Relaxed structures from a DFT study of Sb on Mo's site in free-standing monolayer 2H-MoTe2

They can include metastable forms and reference structures, such as a clean host or a free molecule. Learned potentials proposed many of the starting structures, and made any amorphous part.

A slab (Mo35SbTe72, charge +2, net moment 3 μB), relaxed in r2SCAN+rVV10:
108
Lattice="21.2375 0 0 -10.6187 18.3922 0 0 0 20" pbc="T T F"
Te -1.794 5.205 8.145
Te 1.798 5.205 8.145
Te -7.008 14.237 8.145
Te 7.012 14.236 8.146
Te -5.212 17.347 8.145
Te 5.216 17.346 8.146
Te 7.096 2.045 8.211
Te 14.146 2.045 8.212
Te 3.555 2.052 8.205
Te 10.621 2.052 8.196
Te 17.687 2.052 8.206
Te 0.002 2.296 8.211
Te 5.319 5.123 8.21
Te 8.854 5.112 8.21
Te 12.388 5.112 8.21
Te 15.923 5.123 8.211
Te -3.549 8.195 8.204
Te 0.002 8.193 8.228
Te 3.553 8.195 8.204
Te 7.087 8.172 8.197
Te 10.621 8.172 8.21
Te 14.154 8.172 8.197
Te -5.296 11.221 8.204
Te -1.762 11.244 8.2
Te 1.765 11.244 8.2
Te 5.3 11.221 8.204
Te 8.844 11.228 8.212
Te 12.398 11.228 8.211
Te -3.522 14.297 8.228
Te 0.002 14.299 8.199
Te 3.525 14.297 8.229
Te 10.62 14.291 8.205
Te -8.629 17.246 8.21
Te 8.631 17.245 8.211
Te -1.745 17.371 8.204
Te 1.748 17.371 8.204
Sb 0.002 0 9.983
Mo 10.621 0.02 10.006
Mo 5.323 3.075 10.001
Mo 8.863 3.063 10.006
Mo 12.378 3.063 10.006
Mo 15.919 3.074 10.001
Mo -1.864 3.253 9.995
Mo 1.868 3.253 9.995
Mo 0.002 6.113 10.001
Mo 7.083 6.144 10.006
Mo 10.621 6.132 10.007
Mo 14.158 6.144 10.006
Mo -3.525 6.156 10.003
Mo 3.529 6.155 10.003
Mo -1.783 9.214 10.006
Mo 1.786 9.214 10.006
Mo 5.327 9.188 10.007
Mo 8.841 9.188 10.006
Mo 12.4 9.189 10.006
Mo 15.914 9.188 10.007
Mo -3.531 12.241 10.006
Mo 3.534 12.24 10.007
Mo 10.622 12.249 10.001
Mo -7.051 12.262 10.003
Mo 0.002 12.263 10.008
Mo 7.053 12.262 10.004
Mo -8.734 15.152 9.995
Mo 8.739 15.151 9.996
Mo -5.323 15.337 10.001
Mo -1.746 15.332 10.006
Mo 1.749 15.332 10.006
Mo 5.327 15.337 10.001
Mo -6.867 18.384 9.995
Mo -3.523 18.37 10.003
Mo 3.527 18.37 10.003
Mo 6.87 18.384 9.996
Te 7.093 2.045 11.795
Te 14.148 2.045 11.795
Te 3.551 2.05 11.787
Te 10.62 2.052 11.816
Te 17.691 2.05 11.788
Te 0.002 2.288 11.771
Te 5.317 5.121 11.797
Te 8.853 5.112 11.802
Te 12.388 5.112 11.802
Te 15.924 5.12 11.796
Te -3.549 8.192 11.807
Te 0.002 8.189 11.782
Te 3.553 8.192 11.807
Te 7.088 8.172 11.816
Te 10.621 8.173 11.803
Te 14.154 8.172 11.815
Te -5.299 11.223 11.807
Te -1.763 11.243 11.814
Te 1.766 11.243 11.815
Te 5.302 11.222 11.808
Te 8.845 11.231 11.795
Te 12.397 11.231 11.796
Te -3.526 14.299 11.781
Te 0.002 14.3 11.815
Te 3.53 14.299 11.781
Te 10.621 14.296 11.788
Te -8.635 17.25 11.771
Te 8.638 17.25 11.772
Te -1.747 17.373 11.807
Te 1.751 17.373 11.807
Te -1.792 5.198 11.855
Te 1.796 5.198 11.855
Te -7.013 14.241 11.855
Te 7.017 14.241 11.855
Te -5.219 17.349 11.855
Te 5.222 17.349 11.855

A slab (Mo35SbTe72, charge +2, net moment 1 μB), relaxed in r2SCAN+rVV10:
108
Lattice="21.2375 0 0 -10.6187 18.3922 0 0 0 20" pbc="T T F"
Te -1.795 5.218 8.034
Te 1.788 5.208 8.032
Te 10.619 2.05 8.149
Te 0.009 2.287 8.141
Te -3.56 8.196 8.146
Te 3.559 8.194 8.146
Te -1.769 11.244 8.149
Te 1.77 11.244 8.147
Te -5.197 17.334 8.139
Te 5.197 17.332 8.135
Te 3.583 2.027 8.167
Te 7.107 2.042 8.164
Te 14.131 2.042 8.161
Te 17.658 2.025 8.159
Te 5.322 5.119 8.156
Te 8.856 5.117 8.162
Te 12.382 5.118 8.16
Te 15.916 5.124 8.153
Te 0 8.197 8.157
Te 7.095 8.182 8.152
Te 10.619 8.182 8.165
Te 14.144 8.184 8.155
Te -5.313 11.237 8.167
Te 5.314 11.236 8.166
Te 8.858 11.245 8.191
Te 12.381 11.245 8.191
Te -7.067 14.289 8.197
Te -3.531 14.289 8.187
Te 0 14.293 8.158
Te 3.532 14.289 8.187
Te 7.068 14.286 8.194
Te 10.62 14.313 8.227
Te 8.608 17.342 8.217
Te -8.607 17.351 8.216
Te -1.743 17.361 8.161
Te 1.743 17.361 8.158
Mo 15.908 3.078 9.944
Mo -1.857 3.264 9.868
Mo 1.872 3.264 9.885
Mo -3.514 6.139 9.934
Mo 0 6.09 9.908
Mo 3.511 6.137 9.933
Mo -1.788 9.205 9.943
Mo 1.788 9.206 9.942
Mo 10.621 0.013 9.959
Mo 5.333 3.073 9.951
Mo 8.865 3.067 9.958
Mo 12.374 3.068 9.956
Mo 7.081 6.147 9.953
Mo 10.62 6.142 9.96
Mo 14.158 6.147 9.952
Mo 5.325 9.19 9.956
Mo 8.85 9.19 9.971
Mo 12.387 9.191 9.971
Mo 15.914 9.191 9.958
Mo -7.066 12.245 9.985
Mo -3.532 12.239 9.967
Mo 3.533 12.237 9.965
Mo 7.065 12.245 9.984
Mo 0.002 12.251 9.957
Mo 10.62 12.26 10.007
Mo -5.287 15.331 9.994
Mo -1.751 15.319 9.966
Mo 1.751 15.321 9.965
Mo 5.291 15.332 9.991
Mo -6.845 18.369 10.007
Mo -3.5 18.377 9.967
Mo 3.501 18.375 9.963
Mo 6.847 18.367 10.001
Mo 8.801 15.232 10.051
Mo 12.437 15.236 10.052
Sb 10.621 17.591 10.193
Te 0.008 2.045 11.387
Te 3.541 2.082 11.729
Te 14.143 2.056 11.748
Te 17.702 2.083 11.715
Te 5.306 5.127 11.735
Te 15.932 5.125 11.736
Te -3.543 8.173 11.744
Te 0 8.163 11.705
Te 3.544 8.172 11.742
Te 7.1 2.055 11.754
Te 10.621 2.053 11.765
Te 8.85 5.117 11.752
Te 12.389 5.117 11.752
Te -1.756 5.155 11.772
Te 1.761 5.164 11.777
Te 7.082 8.17 11.767
Te 10.619 8.17 11.77
Te 14.156 8.169 11.767
Te -5.293 11.214 11.773
Te -1.759 11.223 11.761
Te 1.762 11.223 11.762
Te 5.294 11.212 11.771
Te 8.84 11.216 11.783
Te 12.398 11.217 11.784
Te -7.015 14.239 11.821
Te 7.015 14.237 11.821
Te -3.505 14.276 11.764
Te 0.001 14.284 11.767
Te 3.507 14.276 11.761
Te -5.153 17.34 11.84
Te 5.154 17.341 11.836
Te -1.731 17.364 11.766
Te 1.735 17.365 11.766
Te 10.619 14.264 11.853
Te -8.464 17.271 11.968
Te 8.462 17.271 11.96

A slab (Mo35SbTe72, charge +2, net moment 5 μB), relaxed in r2SCAN+rVV10:
108
Lattice="21.2375 0 0 -10.6187 18.3922 0 0 0 20" pbc="T T F"
Te 7.017 14.25 8.148
Te 3.537 2.042 8.219
Te 7.085 2.043 8.218
Te 10.616 2.044 8.205
Te 14.149 2.042 8.217
Te 17.701 2.047 8.218
Te -0.001 2.285 8.154
Te 5.311 5.115 8.214
Te 8.845 5.107 8.209
Te 12.386 5.11 8.211
Te 15.927 5.118 8.205
Te -1.789 5.195 8.163
Te 1.785 5.192 8.173
Te -3.544 8.191 8.21
Te 0.002 8.198 8.219
Te 3.543 8.19 8.204
Te 7.079 8.17 8.206
Te 10.619 8.168 8.211
Te 14.154 8.171 8.21
Te -5.297 11.226 8.209
Te -1.766 11.241 8.206
Te 1.764 11.241 8.206
Te 5.298 11.222 8.202
Te 8.843 11.232 8.214
Te 12.397 11.234 8.204
Te -7.015 14.247 8.156
Te -3.518 14.295 8.219
Te -0.001 14.298 8.205
Te 3.52 14.294 8.222
Te 10.623 14.304 8.216
Te -8.639 17.25 8.153
Te -5.229 17.342 8.17
Te 5.232 17.343 8.152
Te 8.641 17.25 8.156
Te -1.753 17.366 8.202
Te 1.75 17.369 8.201
Sb 0.005 0.006 9.986
Mo 10.615 0.003 10.009
Mo 5.311 3.071 10.009
Mo 8.86 3.066 10.011
Mo 12.374 3.067 10.008
Mo 15.922 3.08 10.004
Mo -1.836 3.234 10.002
Mo 1.838 3.223 10.005
Mo -0.009 6.145 10.01
Mo 7.082 6.136 10.011
Mo 10.611 6.124 10.01
Mo 14.162 6.128 10.009
Mo -3.539 6.153 10.009
Mo 3.541 6.162 10.011
Mo -1.771 9.209 10.013
Mo 1.779 9.209 10.012
Mo 5.31 9.189 10.009
Mo 8.845 9.185 10.007
Mo 12.389 9.199 10.008
Mo 15.922 9.191 10.011
Mo 3.536 12.241 10.007
Mo 10.627 12.247 10.001
Mo -7.059 12.255 10.006
Mo -3.53 12.252 10.011
Mo -0.002 12.259 10.011
Mo 7.048 12.266 10.001
Mo -8.735 15.182 9.999
Mo 8.738 15.175 9.995
Mo -5.305 15.313 10.006
Mo -1.751 15.33 10.01
Mo 1.749 15.335 10.007
Mo 5.314 15.326 9.999
Mo -6.907 18.373 10.004
Mo -3.512 18.372 10.009
Mo 3.525 18.362 10.003
Mo 6.894 18.373 9.997
Te 3.534 2.039 11.793
Te 7.084 2.042 11.802
Te 10.618 2.044 11.814
Te 14.152 2.04 11.793
Te 17.702 2.042 11.784
Te -0.002 2.278 11.846
Te 5.311 5.114 11.807
Te 8.846 5.107 11.813
Te 12.386 5.109 11.807
Te 15.928 5.113 11.81
Te 1.784 5.188 11.844
Te -3.545 8.189 11.812
Te 0.002 8.195 11.805
Te 3.545 8.191 11.817
Te 7.081 8.173 11.812
Te 10.618 8.17 11.805
Te 14.152 8.171 11.809
Te -5.3 11.228 11.809
Te -1.767 11.242 11.817
Te 1.767 11.243 11.814
Te 5.302 11.226 11.81
Te 8.843 11.237 11.792
Te 12.393 11.237 11.806
Te -3.521 14.297 11.8
Te 0.002 14.3 11.814
Te 3.526 14.297 11.787
Te 7.021 14.255 11.848
Te 10.619 14.309 11.78
Te -8.647 17.25 11.841
Te -5.234 17.342 11.843
Te 5.237 17.342 11.848
Te 8.645 17.251 11.831
Te -1.753 17.366 11.817
Te 1.754 17.37 11.812
Te -1.788 5.187 11.852
Te -7.021 14.251 11.851

A slab (Mo35SbTe72, net moment 1 μB), relaxed in r2SCAN+rVV10:
108
Lattice="21.2375 0 0 -10.6187 18.3922 0 0 0 20" pbc="T T F"
Te 0.106 2.408 8.003
Te 8.527 17.082 7.996
Te 17.667 2.059 8.148
Te 14.128 2.046 8.226
Te 15.916 5.131 8.23
Te -1.788 5.197 8.176
Te 1.831 5.261 8.177
Te -3.547 8.201 8.243
Te -0.002 8.222 8.246
Te 3.555 8.222 8.238
Te 6.955 14.175 8.166
Te 3.484 14.284 8.248
Te 5.193 17.338 8.187
Te 1.729 17.365 8.244
Te 3.587 2.021 8.28
Te 7.099 2.031 8.285
Te 10.611 2.045 8.266
Te 5.332 5.126 8.267
Te 8.858 5.111 8.267
Te 12.383 5.118 8.253
Te 7.091 8.18 8.262
Te 10.625 8.184 8.274
Te 14.154 8.187 8.258
Te -5.303 11.244 8.279
Te 1.752 11.25 8.251
Te 5.284 11.213 8.254
Te 8.858 11.239 8.272
Te -1.777 11.257 8.26
Te 12.4 11.254 8.287
Te -7.036 14.31 8.279
Te -3.538 14.308 8.309
Te -0.022 14.302 8.265
Te 10.67 14.34 8.349
Te -5.257 17.342 8.29
Te -1.764 17.365 8.274
Te -8.853 17.41 8.592
Sb 20.579 0.337 9.749
Mo -1.801 3.146 9.928
Mo 6.963 18.379 9.934
Mo 12.392 3.072 10.045
Mo 15.928 3.06 9.992
Mo 1.855 3.257 9.98
Mo -3.534 6.146 10.022
Mo 14.157 6.137 10.043
Mo 0.011 6.152 10.006
Mo 3.554 6.205 10.04
Mo -1.779 9.212 10.047
Mo 1.781 9.216 10.047
Mo 8.654 15.157 10.001
Mo 5.282 15.295 10.016
Mo 3.503 18.388 10.025
Mo 10.621 0 10.064
Mo 5.331 3.082 10.059
Mo 8.862 3.073 10.068
Mo 7.097 6.147 10.059
Mo 10.626 6.133 10.06
Mo 5.31 9.195 10.058
Mo 8.846 9.201 10.064
Mo 12.401 9.2 10.068
Mo 15.93 9.187 10.058
Mo -3.527 12.248 10.08
Mo 7.039 12.236 10.052
Mo 10.615 12.249 10.081
Mo -7.051 12.266 10.085
Mo -0.005 12.26 10.063
Mo 3.52 12.25 10.051
Mo -5.302 15.316 10.122
Mo -1.752 15.332 10.082
Mo 1.747 15.33 10.052
Mo -6.924 18.389 10.127
Mo -3.502 18.373 10.089
Mo -8.698 15.237 10.184
Te 17.727 2.029 11.746
Te 0.127 2.184 11.734
Te 14.177 2.047 11.816
Te 3.541 2.094 11.832
Te -1.759 5.101 11.797
Te 5.316 5.136 11.84
Te 12.4 5.109 11.846
Te 15.94 5.091 11.809
Te 1.795 5.209 11.838
Te -3.534 8.161 11.842
Te -0.003 8.179 11.82
Te 3.516 14.303 11.831
Te 10.576 14.327 11.837
Te 8.702 17.193 11.774
Te 5.287 17.367 11.799
Te 7.091 2.055 11.862
Te 10.634 2.052 11.854
Te 8.858 5.118 11.859
Te 3.543 8.206 11.86
Te 7.083 8.179 11.859
Te 10.623 8.177 11.854
Te 14.165 8.163 11.856
Te -5.292 11.213 11.87
Te -1.76 11.229 11.867
Te 1.762 11.24 11.857
Te 5.285 11.224 11.855
Te 8.832 11.237 11.86
Te 12.394 11.24 11.867
Te 6.975 14.234 11.879
Te -3.505 14.289 11.881
Te 0.008 14.298 11.867
Te -5.235 17.355 11.944
Te -1.739 17.371 11.883
Te 1.771 17.373 11.851
Te -6.991 14.231 11.975
Te -8.659 17.27 12.004

A slab (Mo35SbTe72, net moment 1 μB), relaxed in r2SCAN+rVV10:
108
Lattice="21.2375 0 0 -10.6187 18.3922 0 0 0 20" pbc="T T F"
Te -6.982 14.226 8.142
Te 6.988 14.227 8.14
Te 7.096 2.041 8.215
Te 10.621 2.048 8.207
Te 14.146 2.042 8.213
Te 3.557 2.052 8.215
Te 17.686 2.052 8.217
Te 0 2.266 8.216
Te 5.316 5.125 8.216
Te 8.854 5.113 8.207
Te 12.387 5.113 8.207
Te 15.925 5.126 8.215
Te -1.795 5.209 8.163
Te 1.798 5.205 8.166
Te -3.543 8.206 8.195
Te 0.003 8.201 8.223
Te 3.548 8.204 8.194
Te 7.085 8.177 8.203
Te 10.621 8.179 8.213
Te 14.157 8.177 8.204
Te -5.286 11.221 8.205
Te -1.758 11.245 8.199
Te 1.763 11.244 8.199
Te 5.291 11.221 8.204
Te 8.845 11.241 8.212
Te 12.399 11.24 8.212
Te -3.506 14.292 8.221
Te 0.002 14.295 8.203
Te 3.511 14.292 8.219
Te 10.622 14.329 8.247
Te -8.621 17.243 8.207
Te 8.627 17.245 8.208
Te -5.203 17.341 8.171
Te 5.205 17.34 8.167
Te -1.738 17.363 8.195
Te 1.741 17.363 8.195
Mo 10.62 -0.001 10.004
Mo 5.324 3.073 9.999
Mo 8.86 3.071 10.003
Mo 12.382 3.07 10.002
Mo 15.917 3.074 9.998
Mo -1.835 3.235 9.994
Mo 1.842 3.227 9.995
Mo 0.001 6.142 9.999
Mo 7.092 6.143 10.002
Mo 10.62 6.133 10.003
Mo 14.15 6.144 10.002
Mo -3.534 6.188 10
Mo 3.538 6.187 10
Mo -5.308 9.192 10.004
Mo -1.782 9.22 10.004
Mo 1.787 9.219 10.004
Mo 5.312 9.192 10.003
Mo 8.844 9.199 10.003
Mo 12.399 9.199 10.003
Mo -3.519 12.243 10.006
Mo 3.524 12.243 10.004
Mo -7.038 12.252 10.003
Mo 0.003 12.258 10.006
Mo 7.044 12.252 10.001
Mo 10.622 12.251 10.001
Mo -8.667 15.178 9.997
Mo 8.672 15.177 9.996
Mo -5.293 15.307 10.002
Mo -1.741 15.331 10.006
Mo 1.746 15.331 10.005
Mo 5.298 15.308 10
Sb -10.611 18.385 9.987
Mo -6.888 18.378 9.997
Mo -3.486 18.365 10.002
Mo 3.491 18.365 10.001
Mo 6.888 18.372 9.995
Te 10.621 14.333 11.748
Te 7.093 2.043 11.788
Te 10.621 2.049 11.799
Te 14.149 2.043 11.788
Te 3.553 2.052 11.778
Te 17.689 2.051 11.774
Te 0 2.26 11.767
Te 5.315 5.123 11.785
Te 8.853 5.113 11.799
Te 12.388 5.113 11.798
Te 15.927 5.124 11.785
Te -1.794 5.203 11.833
Te 1.797 5.199 11.83
Te -3.543 8.202 11.811
Te 0.003 8.196 11.782
Te 3.548 8.201 11.81
Te 7.085 8.176 11.802
Te 10.621 8.179 11.794
Te 14.156 8.176 11.803
Te -5.288 11.221 11.804
Te -1.759 11.243 11.812
Te 1.765 11.243 11.811
Te 5.294 11.221 11.802
Te 8.845 11.242 11.792
Te 12.397 11.241 11.793
Te -3.509 14.294 11.788
Te 0.003 14.296 11.808
Te 3.515 14.293 11.787
Te -8.628 17.247 11.78
Te 8.633 17.25 11.777
Te -5.209 17.344 11.83
Te 5.211 17.343 11.83
Te -1.739 17.365 11.813
Te 1.744 17.365 11.812
Te -6.987 14.23 11.86
Te 6.992 14.231 11.858

A slab (Mo35SbTe72, net moment 1 μB), relaxed in r2SCAN+rVV10:
108
Lattice="21.2375 0 0 -10.6187 18.3922 0 0 0 20" pbc="T T F"
Te -1.788 5.221 8.141
Te 5.196 17.323 8.141
Te 3.555 2.045 8.22
Te 7.096 2.032 8.215
Te 10.624 2.04 8.2
Te 14.157 2.033 8.21
Te 17.721 2.025 8.25
Te 0.005 2.289 8.218
Te 5.315 5.114 8.213
Te 8.854 5.103 8.203
Te 12.393 5.102 8.21
Te 15.934 5.11 8.21
Te 1.797 5.206 8.17
Te -3.544 8.195 8.201
Te 0.006 8.2 8.216
Te 3.55 8.197 8.191
Te 7.084 8.165 8.203
Te 10.622 8.164 8.204
Te 14.159 8.165 8.2
Te -5.286 11.215 8.192
Te -1.76 11.24 8.193
Te 1.764 11.238 8.197
Te 5.291 11.211 8.192
Te 8.843 11.223 8.212
Te 12.401 11.224 8.216
Te -7.009 14.231 8.166
Te 7.003 14.224 8.169
Te -3.517 14.287 8.22
Te 0.001 14.29 8.194
Te 3.516 14.28 8.216
Te 10.62 14.285 8.22
Te 8.627 17.234 8.213
Te -8.658 17.257 8.226
Te -5.212 17.34 8.166
Te -1.74 17.355 8.192
Te 1.746 17.357 8.201
Mo 5.324 3.066 10
Mo 8.866 3.062 10
Mo 12.388 3.052 10
Mo 15.92 3.066 10
Mo 1.852 3.233 10
Mo -1.809 3.29 10
Mo -0.009 6.146 10
Mo 7.089 6.129 10
Mo 10.62 6.123 10
Mo 14.165 6.131 10
Mo -3.527 6.163 10
Mo 3.543 6.183 10
Mo -1.775 9.216 10
Mo 1.788 9.21 10
Mo 5.31 9.19 10
Mo 8.849 9.18 10
Mo 12.395 9.176 10
Mo 15.926 9.192 10
Mo -7.026 12.232 10
Mo -3.525 12.231 10
Mo 3.532 12.231 10
Mo 7.032 12.224 10
Mo 10.619 12.241 10
Mo -0.001 12.257 10
Mo -8.739 15.179 10
Mo 8.738 15.164 10
Mo -5.298 15.316 10
Mo -1.74 15.322 10
Mo 1.747 15.315 10
Mo 5.286 15.319 10
Mo 6.86 18.306 10
Mo -6.9 18.362 10
Mo -3.49 18.354 10
Mo -0.002 18.389 10
Mo 3.513 18.359 10
Sb 10.606 18.38 10.001
Te 3.555 2.045 11.78
Te 7.096 2.032 11.785
Te 10.624 2.04 11.8
Te 14.157 2.033 11.79
Te 17.721 2.026 11.75
Te 0.005 2.289 11.783
Te 5.315 5.114 11.787
Te 8.854 5.103 11.796
Te 12.393 5.102 11.79
Te 15.934 5.11 11.79
Te 1.798 5.206 11.83
Te -3.544 8.195 11.799
Te 0.005 8.2 11.784
Te 3.55 8.197 11.809
Te 7.084 8.165 11.796
Te 10.622 8.164 11.795
Te 14.159 8.165 11.799
Te -5.286 11.215 11.807
Te -1.76 11.24 11.806
Te 1.764 11.238 11.802
Te 5.291 11.211 11.808
Te 8.843 11.223 11.788
Te 12.401 11.224 11.784
Te -7.009 14.231 11.834
Te 7.003 14.224 11.831
Te -3.517 14.287 11.779
Te 0.001 14.29 11.806
Te 3.516 14.28 11.784
Te 10.62 14.285 11.78
Te 8.627 17.234 11.787
Te -8.658 17.257 11.775
Te -5.212 17.34 11.834
Te -1.74 17.355 11.808
Te 1.745 17.357 11.799
Te -1.789 5.221 11.859
Te 5.196 17.323 11.859

A slab (Mo35SbTe72, net moment 3 μB), relaxed in r2SCAN+rVV10:
108
Lattice="21.2375 0 0 -10.6187 18.3922 0 0 0 20" pbc="T T F"
Te -0.063 2.399 8.038
Te -8.572 17.136 8.039
Te 3.563 2.056 8.207
Te -1.805 5.24 8.214
Te 1.794 5.198 8.238
Te -6.982 14.206 8.214
Te -5.219 17.344 8.238
Te 7.105 2.044 8.265
Te 10.629 2.044 8.288
Te 14.159 2.032 8.306
Te 17.696 2.008 8.337
Te 5.325 5.129 8.265
Te 8.861 5.114 8.28
Te 12.392 5.106 8.299
Te 15.921 5.108 8.297
Te -3.549 8.2 8.288
Te 0.006 8.221 8.278
Te 3.551 8.205 8.268
Te 7.087 8.181 8.288
Te 10.62 8.176 8.3
Te 14.155 8.171 8.292
Te -5.29 11.216 8.288
Te -1.759 11.244 8.28
Te 5.303 11.236 8.297
Te 8.84 11.243 8.306
Te 12.386 11.231 8.297
Te 1.772 11.252 8.288
Te -3.495 14.284 8.278
Te 0.013 14.299 8.287
Te 3.531 14.298 8.317
Te 7.024 14.279 8.28
Te 10.589 14.318 8.337
Te 5.261 17.333 8.28
Te -1.736 17.362 8.268
Te 1.765 17.364 8.297
Te 8.734 17.302 8.403
Sb 0.517 0.298 9.829
Mo 1.81 3.141 9.992
Mo 5.311 3.065 10.035
Mo -1.813 3.262 10.037
Mo -8.699 15.187 10.037
Mo -6.992 18.387 9.992
Mo 10.616 0 10.085
Mo 8.856 3.071 10.073
Mo 12.388 3.059 10.092
Mo 15.919 3.072 10.097
Mo 7.089 6.131 10.073
Mo 10.618 6.129 10.088
Mo 14.16 6.137 10.092
Mo -3.54 6.164 10.082
Mo -0.012 6.165 10.053
Mo 3.553 6.169 10.058
Mo -1.77 9.215 10.082
Mo 1.784 9.21 10.078
Mo 5.31 9.191 10.085
Mo 8.845 9.196 10.092
Mo 12.396 9.192 10.092
Mo 15.924 9.192 10.09
Mo -7.049 12.243 10.081
Mo -3.522 12.25 10.082
Mo 3.532 12.247 10.098
Mo 10.622 12.247 10.097
Mo 0 12.26 10.088
Mo 7.052 12.255 10.104
Mo 8.722 15.214 10.145
Mo -5.285 15.297 10.053
Mo -1.75 15.33 10.078
Mo 1.755 15.325 10.098
Mo 5.298 15.318 10.119
Mo 6.92 18.335 10.145
Mo -3.499 18.383 10.057
Mo 3.521 18.369 10.104
Te 3.523 2.033 11.8
Te 7.07 2.044 11.846
Te 1.78 5.129 11.832
Te 5.307 5.098 11.846
Te -5.286 17.367 11.832
Te 10.611 2.046 11.88
Te 14.156 2.04 11.888
Te 17.729 2.055 11.853
Te -0.051 2.254 11.878
Te 8.846 5.106 11.877
Te 12.388 5.108 11.883
Te 15.932 5.119 11.883
Te -1.773 5.2 11.902
Te -3.539 8.193 11.884
Te 0.01 8.192 11.865
Te 3.542 8.176 11.88
Te 7.079 8.164 11.88
Te 10.619 8.172 11.883
Te 14.158 8.172 11.892
Te -5.292 11.228 11.884
Te -1.764 11.242 11.888
Te 1.763 11.235 11.889
Te 5.296 11.217 11.895
Te 8.847 11.237 11.888
Te 12.401 11.235 11.883
Te -7.001 14.254 11.902
Te -3.518 14.302 11.864
Te -0.006 14.299 11.889
Te 3.511 14.287 11.894
Te 10.646 14.323 11.853
Te -8.691 17.218 11.877
Te 8.71 17.288 11.912
Te -1.766 17.37 11.879
Te 1.744 17.368 11.895
Te 7.006 14.243 11.962
Te 5.221 17.335 11.962

A slab (Mo35SbTe72, net moment 5 μB), relaxed in r2SCAN+rVV10:
108
Lattice="21.2375 0 0 -10.6187 18.3922 0 0 0 20" pbc="T T F"
Te -0.07 2.358 8.089
Te -1.781 5.26 8.128
Te -6.954 14.22 8.128
Te 6.983 14.254 8.142
Te -8.61 17.151 8.088
Te 5.217 17.313 8.142
Te 3.548 2.048 8.21
Te 14.17 2.037 8.225
Te 7.098 2.051 8.214
Te 10.63 2.053 8.211
Te 5.325 5.121 8.213
Te 8.865 5.118 8.211
Te 12.403 5.112 8.223
Te 15.938 5.119 8.216
Te 1.793 5.183 8.2
Te -3.538 8.204 8.215
Te 0.018 8.221 8.215
Te 3.555 8.198 8.203
Te 7.093 8.179 8.211
Te 10.628 8.185 8.223
Te 14.165 8.178 8.209
Te -5.283 11.226 8.214
Te -1.754 11.249 8.206
Te 1.772 11.249 8.208
Te 5.305 11.228 8.22
Te 12.403 11.243 8.216
Te 8.849 11.253 8.225
Te -3.491 14.298 8.215
Te 0.009 14.302 8.208
Te 3.512 14.289 8.228
Te -5.233 17.354 8.199
Te -1.741 17.372 8.202
Te 1.757 17.372 8.22
Te 17.735 2.028 8.284
Te 10.623 14.345 8.284
Te 8.72 17.297 8.356
Mo 10.617 0.012 10.011
Sb 0.637 0.364 9.994
Mo 5.32 3.071 10.002
Mo 8.865 3.077 10.007
Mo 12.395 3.059 10.012
Mo 15.92 3.09 10.013
Mo 1.804 3.168 9.999
Mo -1.801 3.356 10.006
Mo 7.097 6.138 10.007
Mo 10.628 6.136 10.011
Mo 14.176 6.146 10.012
Mo -3.521 6.165 10.009
Mo -0.007 6.179 10.005
Mo 3.559 6.173 10.005
Mo -5.307 9.198 10.01
Mo -1.759 9.222 10.009
Mo 1.792 9.219 10.009
Mo 5.319 9.189 10.011
Mo 8.847 9.204 10.012
Mo 12.411 9.203 10.012
Mo 3.53 12.245 10.015
Mo 10.636 12.242 10.013
Mo -7.04 12.26 10.009
Mo -3.512 12.257 10.009
Mo 0.006 12.265 10.012
Mo 7.053 12.274 10.016
Mo -8.614 15.156 10.005
Mo 8.646 15.171 10.016
Mo -5.272 15.298 10.005
Mo -1.738 15.335 10.009
Mo 1.75 15.327 10.015
Mo 5.285 15.313 10.018
Mo 6.841 18.295 10.017
Mo -6.972 18.369 9.999
Mo -3.493 18.388 10.004
Mo 3.537 18.363 10.016
Te 17.738 2.033 11.741
Te 10.629 14.346 11.74
Te 8.722 17.298 11.675
Te 3.545 2.047 11.788
Te 14.169 2.04 11.802
Te 7.093 2.051 11.794
Te 10.625 2.054 11.809
Te 5.323 5.117 11.795
Te 8.862 5.116 11.806
Te 12.402 5.112 11.8
Te 15.94 5.122 11.807
Te 1.794 5.177 11.805
Te -3.537 8.203 11.805
Te 0.018 8.217 11.801
Te 3.553 8.192 11.814
Te 7.091 8.174 11.809
Te 10.629 8.184 11.8
Te 14.166 8.179 11.814
Te -5.283 11.228 11.805
Te -1.756 11.248 11.815
Te 1.769 11.245 11.816
Te 5.304 11.223 11.808
Te 12.406 11.244 11.807
Te 8.851 11.251 11.803
Te -3.494 14.3 11.801
Te 0.004 14.302 11.816
Te 3.509 14.287 11.805
Te -5.238 17.357 11.806
Te -1.747 17.373 11.814
Te 1.753 17.373 11.808
Te -0.066 2.351 11.91
Te -1.777 5.258 11.886
Te -6.955 14.224 11.885
Te 6.984 14.252 11.892
Te -8.614 17.157 11.912
Te 5.215 17.314 11.893
